Triclinic Li2Cd2In2Te5Se from first principles

This crystal was modelled from LiCdInSe3 (Cm; itself a constructed crystal) by replacing 83.3% of the Se by Te in an ordered pattern.

Method
We optimised the atoms and lattice with plane-wave HSE06. For comparison we relaxed it with r2SCAN and the machine-learned potential MACE-MPA-0.

Computing times, on virtual CPUs of a shared AMD EPYC server
Method | k-points | One run
HSE06 | 2×2×2 | 2 min on 1 CPU
r2SCAN | 4×4×5 | 3.4 min on 2 CPUs
r2SCAN+D4 | 4×4×5 | 1.8 min on 6 CPUs
MACE-MPA-0 | n/a | under 1 s on 1 CPU
One run is the wall time to compute the 12-atom cell from scratch, at fixed geometry with those k-points, plus any analysis of its bands, orbitals and charges, which differs between methods. Semilocal runs correct the energies, forces and stresses of HSE06 for a coarse k-mesh, and a single run's time leaves them out.

Spin-orbit coupling is left out of the properties listed below, though the crystal holds Te. The HSE06 k-mesh is coarse, which can put its gap about 0.05 eV off.

Structure
The crystal is triclinic, P1 (No. 1), with a = 7.804 Å, b = 7.808 Å, c = 7.846 Å, α = 99.7°, β = 99.7°, γ = 119.7°. Its sites are Li (0.990, 0.990, 0.971), (0.528, 0.526, 0.512); Te (0.707, 0.024, 0.133), (0.206, 0.531, 0.634), (0.352, 0.354, 0.146), (0.029, 0.712, 0.128), (0.536, 0.208, 0.630); Se (0.865, 0.870, 0.632); Cd (0.145, 0.831, 0.511), (0.651, 0.325, 0.013); In (0.317, 0.646, 0.018), (0.825, 0.141, 0.517).

Stability
At 0 K, PBEsol in a DFT program finds no imaginary vibration at the zone centre. Its HSE06 energy of mixing from LiCdInSe3 and LiCdInTe3 in the Cm structure is −3 meV/atom.

Properties
Property | HSE06 | r2SCAN | MACE-MPA-0
Band gap (eV) | 1.88 | 1.50 | n/a
Formation energy (eV/atom) | −0.744 | −0.747 | −0.635
Volume per atom (Å³) | 32.62 | 32.67 | 33.32
Bulk modulus (GPa) | 30 | 30 | 28
Harmonic-mean electron mass (m_e) | n/a | 0.167 | n/a
Harmonic-mean hole mass (m_e) | n/a | 0.35 | n/a

In HSE06 the gap is direct in this ordered cell.